Relaxed structures from a DFT study of interstitial C at the intrinsic stacking fault on (111) in Ru (Fm-3m)

They can include metastable forms, forms that only their symmetry keeps from distorting, and reference structures, such as a clean host or a free molecule. Many lattices were held, and may come from another functional. Learned potentials proposed many of the starting structures, and made any amorphous part.

A periodic cell with the fault and a point defect at one site (1 C and 132 Ru atoms), relaxed in r2SCAN:
133
Lattice="8.0307 -4.6366 0 0 9.2731 0 0 0 23.9451" pbc="T T T"
Ru 6.692 -2.319 0.038
Ru 0 0.002 0.041
Ru 2.677 0 0.042
Ru 5.354 0.002 0.041
Ru 1.337 2.317 0.041
Ru 4.017 2.317 0.041
Ru 6.692 2.318 0.038
Ru 0 4.636 0.037
Ru 2.677 4.636 0.038
Ru 5.354 4.636 0.037
Ru 1.34 6.954 0.041
Ru 4.014 6.954 0.041
Ru 5.353 -3.09 2.221
Ru 1.338 -0.773 2.218
Ru 4.016 -0.773 2.218
Ru 6.69 -0.773 2.221
Ru 0.001 1.545 2.211
Ru 2.677 1.545 2.218
Ru 5.353 1.545 2.211
Ru 1.34 3.862 2.221
Ru 4.014 3.862 2.221
Ru 6.694 3.863 2.221
Ru 0.001 6.184 2.221
Ru 2.677 6.183 2.211
Ru 5.354 -1.546 4.4
Ru 8.019 -1.537 4.399
Ru 1.336 0.774 4.402
Ru 4.018 0.774 4.402
Ru 6.706 0.779 4.399
Ru 2.677 3.09 4.4
Ru 5.366 3.099 4.399
Ru 1.337 5.394 4.399
Ru 4.017 5.394 4.399
Ru 6.679 5.415 4.399
Ru 0 7.727 4.4
Ru 2.677 7.724 4.402
Ru 2.677 0 6.528
Ru 8.028 -4.615 6.582
Ru 6.704 -2.325 6.576
Ru 5.356 0.021 6.582
Ru 1.319 2.309 6.582
Ru 4.035 2.309 6.582
Ru 6.68 2.311 6.576
Ru 0 4.636 6.571
Ru 5.354 4.636 6.571
Ru 2.677 4.65 6.576
Ru 1.356 6.942 6.582
Ru 3.998 6.942 6.582
Ru 4.124 -0.836 8.691
Ru 2.677 1.671 8.691
Ru 1.23 8.437 8.691
Ru 5.359 -3.092 8.812
Ru 7.994 -3.07 8.773
Ru 6.695 -0.777 8.812
Ru 8.026 1.545 8.812
Ru 5.391 1.567 8.773
Ru 1.341 3.868 8.812
Ru 4.013 3.868 8.812
Ru 6.69 3.86 8.812
Ru 2.677 6.139 8.773
C 2.677 0 9.729
Ru 6.701 -3.862 10.973
Ru 5.371 -1.556 10.984
Ru 1.283 0.804 11.014
Ru 4.07 0.804 11.014
Ru 6.683 0.775 10.973
Ru 0.002 3.082 10.973
Ru 2.677 3.111 10.984
Ru 5.351 3.082 10.973
Ru 8.013 3.081 10.984
Ru 1.345 5.416 10.973
Ru 4.009 5.416 10.973
Ru 2.677 7.664 11.014
Ru 8.018 -3.084 13.118
Ru 4.024 -0.778 13.104
Ru 6.694 -0.773 13.09
Ru 2.677 1.556 13.104
Ru 5.367 1.553 13.118
Ru 1.337 3.865 13.09
Ru 4.017 3.865 13.09
Ru 6.69 3.864 13.09
Ru -0.001 6.18 13.09
Ru 2.677 6.167 13.118
Ru 5.355 6.18 13.09
Ru 1.33 8.495 13.104
Ru 2.677 -1.545 15.246
Ru 1.339 0.772 15.246
Ru 4.015 0.772 15.246
Ru 5.357 -1.547 15.253
Ru 6.693 0.767 15.251
Ru 0.004 3.093 15.251
Ru 2.677 3.094 15.253
Ru 5.35 3.093 15.251
Ru 8.028 3.089 15.253
Ru 1.334 5.411 15.251
Ru 4.02 5.411 15.251
Ru 6.692 5.404 15.251
Ru 4.019 -2.318 17.456
Ru 6.692 -2.319 17.458
Ru 2.677 0 17.452
Ru 5.355 -0.004 17.456
Ru 1.341 2.321 17.456
Ru 4.013 2.321 17.456
Ru 6.692 2.318 17.458
Ru 0 4.636 17.461
Ru 2.677 4.636 17.458
Ru 5.354 4.636 17.461
Ru 8.029 4.633 17.456
Ru 1.335 6.955 17.456
Ru 5.354 -3.091 19.62
Ru 1.34 -0.772 19.622
Ru 4.014 -0.772 19.622
Ru 6.692 -0.773 19.62
Ru 0 1.545 19.622
Ru 2.677 1.543 19.622
Ru 5.354 1.545 19.622
Ru 1.339 3.863 19.62
Ru 4.015 3.863 19.62
Ru 6.692 3.863 19.62
Ru 0 6.182 19.62
Ru 2.677 6.182 19.622
Ru 6.691 -3.864 21.808
Ru 2.677 -1.546 21.804
Ru 5.353 -1.546 21.805
Ru 1.338 0.773 21.804
Ru 4.015 0.773 21.804
Ru 6.693 0.773 21.808
Ru 0 3.091 21.808
Ru 2.677 3.09 21.805
Ru 5.354 3.091 21.808
Ru 1.338 5.408 21.808
Ru 4.016 5.408 21.808
Ru 0 7.728 21.805

A periodic cell with the fault and a point defect at one site (1 C and 132 Ru atoms), relaxed in r2SCAN:
133
Lattice="8.0307 -4.6366 0 0 9.2731 0 0 0 23.9451" pbc="T T T"
Ru 4.015 -2.318 0.045
Ru 6.692 -2.318 0.045
Ru 0 0 0.045
Ru 2.677 0 0.045
Ru 5.354 0 0.045
Ru 1.338 2.318 0.045
Ru 4.015 2.318 0.045
Ru 6.692 2.318 0.045
Ru 0 4.637 0.045
Ru 2.677 4.637 0.045
Ru 5.354 4.637 0.045
Ru 1.338 6.955 0.045
Ru 5.354 -3.091 2.223
Ru 1.338 -0.773 2.226
Ru 4.015 -0.773 2.223
Ru 6.692 -0.773 2.226
Ru 0 1.545 2.224
Ru 2.677 1.545 2.224
Ru 5.354 1.545 2.223
Ru 1.338 3.864 2.224
Ru 4.015 3.864 2.226
Ru 6.692 3.864 2.223
Ru 0 6.182 2.223
Ru 2.677 6.182 2.223
Ru 6.694 -3.863 4.402
Ru 5.352 -1.544 4.406
Ru 1.338 0.772 4.408
Ru 4.013 0.774 4.402
Ru 6.69 0.774 4.406
Ru -0.001 3.091 4.408
Ru 2.677 3.091 4.408
Ru 5.355 3.092 4.406
Ru 1.338 5.407 4.402
Ru 4.017 5.41 4.406
Ru 0 7.725 4.406
Ru 2.677 7.725 4.406
Ru 4.015 -2.318 6.58
Ru 6.691 -2.317 6.579
Ru 2.676 -0.001 6.579
Ru 5.348 0.003 6.575
Ru 8.029 0 6.579
Ru 1.338 2.318 6.582
Ru 4.016 2.319 6.579
Ru 6.692 2.318 6.58
Ru 2.678 4.637 6.579
Ru 5.359 4.64 6.575
Ru 1.338 6.948 6.575
Ru 0 9.272 6.579
Ru 8.015 -3.1 8.767
Ru 4.019 -0.773 8.783
Ru 6.679 -0.765 8.752
Ru 2.692 1.537 8.767
Ru 5.356 1.543 8.783
Ru 1.338 3.882 8.767
Ru 4.028 3.871 8.752
Ru 6.689 3.863 8.783
Ru 0.001 6.185 8.783
Ru 2.675 6.185 8.783
Ru 5.352 6.179 8.783
Ru 1.338 8.485 8.752
Ru 7.946 -1.497 10.898
Ru 1.338 0.675 10.898
Ru 4.041 0.758 10.935
Ru 2.761 3.14 10.898
Ru 1.338 5.439 10.935
Ru 6.666 5.394 10.935
Ru 5.357 -1.539 10.962
Ru 6.688 0.767 10.962
Ru 5.351 3.098 10.962
Ru 4.02 5.403 10.962
Ru 0.007 7.727 10.962
Ru 2.669 7.727 10.962
C 1.338 2.318 12.017
Ru 7.946 -3.14 13.136
Ru 4.02 -0.767 13.072
Ru 6.666 -0.758 13.099
Ru 2.761 1.497 13.136
Ru 5.351 1.539 13.072
Ru 4.041 3.879 13.099
Ru 6.688 3.87 13.072
Ru 1.338 3.962 13.136
Ru 0.007 6.183 13.072
Ru 2.669 6.183 13.072
Ru 5.357 6.175 13.072
Ru 1.338 8.47 13.099
Ru 5.352 -1.543 15.252
Ru 8.015 -1.537 15.267
Ru 1.338 0.755 15.267
Ru 4.028 0.765 15.282
Ru 6.689 0.773 15.252
Ru 2.692 3.1 15.267
Ru 5.356 3.094 15.252
Ru 1.338 5.425 15.282
Ru 4.019 5.41 15.252
Ru 6.679 5.402 15.282
Ru 0.001 7.724 15.252
Ru 2.675 7.724 15.252
Ru 4.015 -2.318 17.454
Ru 6.691 -2.319 17.456
Ru 2.678 0 17.456
Ru 5.359 -0.003 17.459
Ru 1.338 2.318 17.452
Ru 4.016 2.317 17.456
Ru 6.692 2.318 17.454
Ru 0 4.638 17.456
Ru 2.676 4.638 17.456
Ru 5.348 4.633 17.459
Ru 8.029 4.636 17.456
Ru 1.338 6.961 17.459
Ru 1.338 -0.771 19.632
Ru 4.017 -0.774 19.628
Ru 6.694 -0.774 19.632
Ru -0.001 1.545 19.626
Ru 2.677 1.545 19.626
Ru 5.355 1.544 19.628
Ru 1.338 3.864 19.626
Ru 4.013 3.863 19.632
Ru 6.69 3.863 19.628
Ru 0 6.184 19.628
Ru 2.677 6.184 19.628
Ru 5.352 6.181 19.628
Ru 6.692 -3.864 21.808
Ru 2.677 -1.545 21.811
Ru 5.354 -1.545 21.811
Ru 1.338 0.773 21.81
Ru 4.015 0.773 21.808
Ru 6.692 0.773 21.811
Ru 0 3.091 21.81
Ru 2.677 3.091 21.81
Ru 5.354 3.091 21.811
Ru 1.338 5.409 21.808
Ru 4.015 5.409 21.811
Ru 0 7.728 21.811

A periodic cell with the fault and a point defect at one site (1 C and 132 Ru atoms), relaxed in r2SCAN:
133
Lattice="8.0307 -4.6366 0 0 9.2731 0 0 0 23.9451" pbc="T T T"
Ru 4.015 -2.317 0.035
Ru 6.692 -2.318 0.031
Ru 0 0 0.034
Ru 2.677 0 0.034
Ru 5.352 -0.001 0.035
Ru 1.339 2.318 0.034
Ru 4.016 2.318 0.031
Ru 6.693 2.32 0.035
Ru 0.002 4.635 0.035
Ru 2.676 4.635 0.035
Ru 5.356 4.636 0.035
Ru 1.339 6.954 0.031
Ru 5.345 -3.087 2.214
Ru 8.029 -3.09 2.215
Ru 4.016 -0.773 2.21
Ru 6.684 -0.767 2.214
Ru 2.679 1.546 2.215
Ru 5.364 1.55 2.214
Ru 1.339 3.864 2.21
Ru 4.024 3.869 2.214
Ru 6.692 3.863 2.21
Ru 0 6.171 2.214
Ru 2.678 6.171 2.214
Ru 1.339 8.498 2.215
Ru 6.693 -3.846 4.407
Ru 5.363 -1.551 4.396
Ru 8.015 -1.555 4.407
Ru 1.339 0.773 4.361
Ru 4.015 0.791 4.407
Ru 6.693 0.773 4.404
Ru 2.693 3.081 4.407
Ru 5.345 3.086 4.396
Ru 1.339 5.42 4.396
Ru 4.016 5.409 4.404
Ru 0.016 7.718 4.407
Ru 2.661 7.718 4.407
Ru 2.766 -0.052 6.517
Ru 1.339 2.421 6.517
Ru 7.942 4.585 6.517
Ru 4.014 -2.313 6.599
Ru 6.661 -2.3 6.574
Ru 5.349 -0.002 6.599
Ru 4.047 2.336 6.574
Ru 6.694 2.323 6.599
Ru 0.004 4.632 6.599
Ru 2.673 4.632 6.599
Ru 5.359 4.635 6.599
Ru 1.339 6.918 6.574
C 1.339 0.773 7.673
Ru 5.366 -3.084 8.795
Ru 4.046 -0.791 8.82
Ru 6.692 -0.787 8.795
Ru 5.342 1.553 8.795
Ru 4.016 3.849 8.795
Ru 6.662 3.846 8.82
Ru 1.339 3.899 8.82
Ru 0.013 6.189 8.795
Ru 2.664 6.189 8.795
Ru 7.944 -3.041 8.864
Ru 2.764 1.596 8.864
Ru 1.339 8.4 8.864
Ru 2.684 -1.548 10.975
Ru 5.355 -1.546 10.983
Ru 1.339 0.773 11.008
Ru 4.022 0.768 10.975
Ru 6.693 0.773 10.976
Ru 0.002 3.098 10.975
Ru 2.676 3.098 10.975
Ru 5.354 3.091 10.983
Ru 8.024 3.088 10.975
Ru 1.339 5.41 10.983
Ru 4.016 5.409 10.976
Ru 6.687 5.404 10.975
Ru 5.354 -3.091 13.079
Ru 8.028 -3.089 13.088
Ru 4.018 -0.774 13.098
Ru 6.693 -0.773 13.079
Ru 2.681 1.547 13.088
Ru 5.354 1.545 13.079
Ru 1.339 3.866 13.098
Ru 4.015 3.864 13.079
Ru 6.69 3.862 13.098
Ru 0 6.182 13.079
Ru 2.677 6.182 13.079
Ru 1.339 8.496 13.088
Ru 2.681 -1.545 15.24
Ru 5.349 -1.543 15.247
Ru 1.339 0.773 15.246
Ru 4.017 0.769 15.24
Ru 6.693 0.773 15.244
Ru 0.003 3.094 15.24
Ru 2.675 3.094 15.24
Ru 5.359 3.094 15.247
Ru 8.027 3.092 15.24
Ru 1.339 5.403 15.247
Ru 4.016 5.409 15.244
Ru 6.691 5.405 15.24
Ru 6.693 -2.319 17.446
Ru 0.004 0.002 17.446
Ru 2.673 0.002 17.446
Ru 5.357 -0.001 17.444
Ru 1.339 2.314 17.446
Ru 4.015 2.318 17.446
Ru 6.69 2.316 17.444
Ru -0.001 4.64 17.444
Ru 2.678 4.64 17.444
Ru 5.351 4.635 17.444
Ru 1.339 6.955 17.446
Ru 4.018 6.952 17.444
Ru 5.354 -3.092 19.614
Ru 1.339 -0.774 19.612
Ru 4.016 -0.773 19.613
Ru 6.693 -0.773 19.614
Ru 0 1.546 19.612
Ru 2.678 1.546 19.612
Ru 5.354 1.545 19.614
Ru 1.339 3.864 19.613
Ru 4.016 3.864 19.614
Ru 6.693 3.864 19.613
Ru 0 6.182 19.614
Ru 2.678 6.182 19.614
Ru 6.693 -3.864 21.8
Ru 2.677 -1.546 21.8
Ru 5.354 -1.546 21.8
Ru 1.339 0.773 21.799
Ru 4.016 0.773 21.8
Ru 6.693 0.773 21.795
Ru 0 3.091 21.8
Ru 2.677 3.091 21.8
Ru 5.354 3.091 21.8
Ru 1.339 5.409 21.8
Ru 4.016 5.409 21.795
Ru 0 7.727 21.8

A periodic cell with the fault and a point defect at one site (1 C and 132 Ru atoms), relaxed in r2SCAN:
133
Lattice="8.0307 -4.6366 0 0 9.2731 0 0 0 23.9451" pbc="T T T"
Ru 6.661 -2.3 0.026
Ru 4.047 2.337 0.026
Ru 1.339 6.918 0.026
Ru 4.014 -2.311 0.054
Ru 5.347 -0.002 0.054
Ru 6.694 2.325 0.054
Ru 0.005 4.632 0.054
Ru 2.672 4.632 0.054
Ru 5.361 4.635 0.054
C 1.339 0.773 1.141
Ru 5.363 -3.087 2.224
Ru 6.693 -0.783 2.224
Ru 5.345 1.55 2.224
Ru 4.015 3.854 2.224
Ru 0.008 6.188 2.224
Ru 2.669 6.188 2.224
Ru 7.942 -3.04 2.311
Ru 4.047 -0.791 2.253
Ru 2.766 1.597 2.311
Ru 6.661 3.846 2.253
Ru 1.339 3.9 2.253
Ru 1.339 8.398 2.311
Ru 2.693 -1.536 4.432
Ru 5.34 -1.537 4.444
Ru 4.015 0.754 4.432
Ru 6.692 0.773 4.44
Ru 0.017 3.1 4.432
Ru 2.661 3.1 4.432
Ru 5.368 3.099 4.444
Ru 8.015 3.101 4.432
Ru 1.339 5.393 4.444
Ru 4.016 5.409 4.44
Ru 6.693 5.391 4.432
Ru 1.339 0.773 4.478
Ru 4.024 -2.324 6.61
Ru 6.692 -2.318 6.613
Ru 2.679 -0.001 6.61
Ru 5.363 -0.004 6.61
Ru 1.339 2.32 6.61
Ru 4.016 2.319 6.613
Ru 6.684 2.312 6.61
Ru -0.001 4.647 6.61
Ru 2.678 4.647 6.61
Ru 5.345 4.632 6.61
Ru 8.029 4.636 6.61
Ru 1.339 6.954 6.613
Ru 5.356 -3.09 8.811
Ru 1.339 -0.774 8.812
Ru 4.016 -0.773 8.815
Ru 6.693 -0.774 8.811
Ru 0 1.546 8.812
Ru 2.678 1.546 8.812
Ru 5.352 1.546 8.811
Ru 1.339 3.864 8.815
Ru 4.016 3.862 8.811
Ru 6.693 3.864 8.815
Ru 0.002 6.183 8.811
Ru 2.676 6.183 8.811
Ru 2.678 -1.545 10.97
Ru 5.354 -1.545 10.971
Ru 1.339 0.773 10.971
Ru 4.016 0.771 10.97
Ru 6.692 0.773 10.974
Ru 0.001 3.092 10.97
Ru 2.676 3.092 10.97
Ru 5.354 3.091 10.971
Ru 8.03 3.092 10.97
Ru 1.339 5.409 10.971
Ru 4.016 5.409 10.974
Ru 6.692 5.408 10.97
Ru 5.354 -3.091 13.074
Ru 1.339 -0.773 13.073
Ru 4.015 -0.772 13.074
Ru 6.693 -0.773 13.074
Ru 0 1.546 13.073
Ru 2.677 1.546 13.073
Ru 5.354 1.545 13.074
Ru 1.339 3.863 13.074
Ru 4.015 3.864 13.074
Ru 6.693 3.864 13.074
Ru 0 6.182 13.074
Ru 2.677 6.182 13.074
Ru 6.692 -3.862 15.233
Ru 5.353 -1.545 15.232
Ru 8.029 -1.546 15.233
Ru 1.339 0.773 15.234
Ru 4.016 0.775 15.233
Ru 6.692 0.773 15.231
Ru 2.679 3.09 15.233
Ru 5.355 3.092 15.232
Ru 1.339 5.408 15.232
Ru 4.016 5.409 15.231
Ru 0.002 7.727 15.233
Ru 2.676 7.727 15.233
Ru 4.015 -2.317 17.435
Ru 6.692 -2.318 17.43
Ru 0 0 17.434
Ru 2.677 0 17.434
Ru 5.353 0 17.435
Ru 1.339 2.318 17.434
Ru 4.016 2.319 17.43
Ru 6.693 2.32 17.435
Ru 0.001 4.636 17.435
Ru 2.676 4.636 17.435
Ru 5.355 4.636 17.435
Ru 1.339 6.954 17.43
Ru 1.339 -0.773 19.603
Ru 4.015 -0.773 19.601
Ru 6.683 -0.766 19.603
Ru 0 1.546 19.603
Ru 2.677 1.546 19.603
Ru 8.03 1.534 19.603
Ru 5.364 1.55 19.603
Ru 1.339 3.863 19.601
Ru 4.025 3.871 19.603
Ru 6.693 3.864 19.601
Ru 2.678 6.171 19.603
Ru 5.344 6.187 19.603
Ru 6.692 -3.845 21.797
Ru 5.368 -1.554 21.785
Ru 8.015 -1.554 21.797
Ru 1.339 0.773 21.755
Ru 4.016 0.791 21.797
Ru 6.692 0.773 21.791
Ru 2.693 3.082 21.797
Ru 5.34 3.083 21.785
Ru 1.339 5.426 21.785
Ru 4.016 5.409 21.791
Ru 0.016 7.718 21.797
Ru 2.661 7.718 21.797
Ru 2.764 -0.05 23.911
Ru 1.339 2.419 23.911
Ru 7.944 4.586 23.911
